Relaxed structures: Mg2Cd3Te5

In Mg2Cd3Te5, a fraction x of the Cd atoms was replaced by Hg. Every composition used one cell of 20 atoms with 6 of these sites, and the atoms and the lattice relaxed.

Mg4Cd5HgTe10 (C222), relaxed in PBEsol:
{"group": "C222", "cell": {"a": 6.483, "b": 32.227, "c": 6.483}, "sites": [["Cd", "2c", 0, 0.5, 0.5], ["Cd", "4g", 0, 0.1996, 0], ["Cd", "4h", 0, 0.3004, 0.5], ["Hg", "2a", 0, 0, 0], ["Mg", "4g", 0, 0.4002, 0], ["Mg", "4h", 0, 0.0999, 0.5], ["Te", "4k", 0.25, 0.25, 0.25], ["Te", "8l", 0.2491, 0.4492, 0.2509], ["Te", "8l", 0.2499, 0.3509, 0.7499]]}

Mg4Cd5HgTe10 (C222), relaxed in r2SCAN:
{"group": "C222", "cell": {"a": 6.534, "b": 32.49, "c": 6.534}, "sites": [["Cd", "2c", 0, 0.5, 0.5], ["Cd", "4g", 0, 0.1993, 0], ["Cd", "4h", 0, 0.3007, 0.5], ["Hg", "2a", 0, 0, 0], ["Mg", "4g", 0, 0.4003, 0], ["Mg", "4h", 0, 0.0997, 0.5], ["Te", "4k", 0.25, 0.25, 0.25], ["Te", "8l", 0.2491, 0.4489, 0.2509], ["Te", "8l", 0.2499, 0.3516, 0.7499]]}

Mg2CdHg2Te5 (C222), relaxed in PBEsol:
{"group": "C222", "cell": {"a": 6.498, "b": 32.185, "c": 6.494}, "sites": [["Cd", "4g", 0, 0.1995, 0], ["Hg", "2a", 0, 0, 0], ["Hg", "2c", 0, 0.5, 0.5], ["Hg", "4h", 0, 0.3004, 0.5], ["Mg", "4g", 0, 0.4002, 0], ["Mg", "4h", 0, 0.0998, 0.5], ["Te", "4k", 0.25, 0.25, 0.2489], ["Te", "8l", 0.2491, 0.1488, 0.7509], ["Te", "8l", 0.2499, 0.0508, 0.25]]}

Mg2CdHg2Te5 (C222), relaxed in r2SCAN:
{"group": "C222", "cell": {"a": 6.547, "b": 32.438, "c": 6.544}, "sites": [["Cd", "4g", 0, 0.1992, 0], ["Hg", "2a", 0, 0, 0], ["Hg", "2c", 0, 0.5, 0.5], ["Hg", "4h", 0, 0.3007, 0.5], ["Mg", "4g", 0, 0.4004, 0], ["Mg", "4h", 0, 0.0996, 0.5], ["Te", "4k", 0.25, 0.25, 0.2488], ["Te", "8l", 0.2491, 0.1481, 0.7509], ["Te", "8l", 0.2499, 0.0512, 0.25]]}

Mg2CdHg2Te5 (C222), relaxed in r2SCAN+D4:
{"group": "C222", "cell": {"a": 6.521, "b": 32.286, "c": 6.518}, "sites": [["Cd", "4g", 0, 0.1992, 0], ["Hg", "2a", 0, 0, 0], ["Hg", "2c", 0, 0.5, 0.5], ["Hg", "4h", 0, 0.3007, 0.5], ["Mg", "4g", 0, 0.4004, 0], ["Mg", "4h", 0, 0.0996, 0.5], ["Te", "4k", 0.25, 0.25, 0.2488], ["Te", "8l", 0.2491, 0.1481, 0.751], ["Te", "8l", 0.2499, 0.0512, 0.25]]}

Mg4CdHg5Te10 (C2), relaxed in PBEsol:
{"group": "C2", "cell": {"a": 6.502, "b": 32.166, "c": 6.5, "beta": 90.0}, "sites": [["Cd", "2a", 0, 0.1995, 0], ["Hg", "2a", 0, 0, 0], ["Hg", "2a", 0, 0.8004, 0], ["Hg", "2b", 0, 0.3004, 0.5], ["Hg", "2b", 0, 0.5, 0.5], ["Hg", "2b", 0, 0.6995, 0.5], ["Mg", "2a", 0, 0.4003, 0], ["Mg", "2a", 0, 0.5997, 0], ["Mg", "2b", 0, 0.0997, 0.5], ["Mg", "2b", 0, 0.9003, 0.5], ["Te", "4c", 0.249, 0.1488, 0.751], ["Te", "4c", 0.2497, 0.2499, 0.2496], ["Te", "4c", 0.2499, 0.3513, 0.75], ["Te", "4c", 0.25, 0.0508, 0.25], ["Te", "4c", 0.25, 0.9492, 0.75]]}

Mg4CdHg5Te10 (C2), relaxed in r2SCAN:
{"group": "C2", "cell": {"a": 6.551, "b": 32.413, "c": 6.549, "beta": 90.01}, "sites": [["Cd", "2a", 0, 0.1992, 0], ["Hg", "2a", 0, 0.8008, 0], ["Hg", "2a", 0, 0, 0], ["Hg", "2b", 0, 0.3007, 0.5], ["Hg", "2b", 0, 0.5, 0.5], ["Hg", "2b", 0, 0.6993, 0.5], ["Mg", "2a", 0, 0.4004, 0], ["Mg", "2a", 0, 0.5996, 0], ["Mg", "2b", 0, 0.0996, 0.5], ["Mg", "2b", 0, 0.9004, 0.5], ["Te", "4c", 0.2491, 0.1481, 0.7509], ["Te", "4c", 0.2496, 0.2499, 0.2495], ["Te", "4c", 0.2499, 0.352, 0.75], ["Te", "4c", 0.25, 0.9488, 0.75], ["Te", "4c", 0.25, 0.0512, 0.25]]}

Mg2Hg3Te5 (F222), relaxed in HSE06:
{"group": "F222", "cell": {"a": 6.543, "b": 6.544, "c": 32.407}, "sites": [["Hg", "4a", 0, 0, 0], ["Hg", "8g", 0, 0, 0.1993], ["Mg", "8g", 0, 0, 0.4004], ["Te", "4c", 0.25, 0.25, 0.25], ["Te", "8h", 0.25, 0.25, 0.051], ["Te", "8h", 0.25, 0.25, 0.6482]]}

Mg2Hg3Te5 (F222), relaxed in PBEsol:
{"group": "F222", "cell": {"a": 6.504, "b": 6.506, "c": 32.151}, "sites": [["Hg", "4a", 0, 0, 0], ["Hg", "8g", 0, 0, 0.1995], ["Mg", "8g", 0, 0, 0.4003], ["Te", "4c", 0.25, 0.25, 0.25], ["Te", "8h", 0.25, 0.25, 0.0508], ["Te", "8h", 0.25, 0.25, 0.6486]]}

Mg2Hg3Te5 (F222), relaxed in r2SCAN:
{"group": "F222", "cell": {"a": 6.553, "b": 6.555, "c": 32.394}, "sites": [["Hg", "4b", 0, 0, 0.5], ["Hg", "8g", 0, 0, 0.3007], ["Mg", "8g", 0, 0, 0.0995], ["Te", "4d", 0.25, 0.25, 0.75], ["Te", "8h", 0.25, 0.25, 0.148], ["Te", "8h", 0.25, 0.25, 0.5512]]}
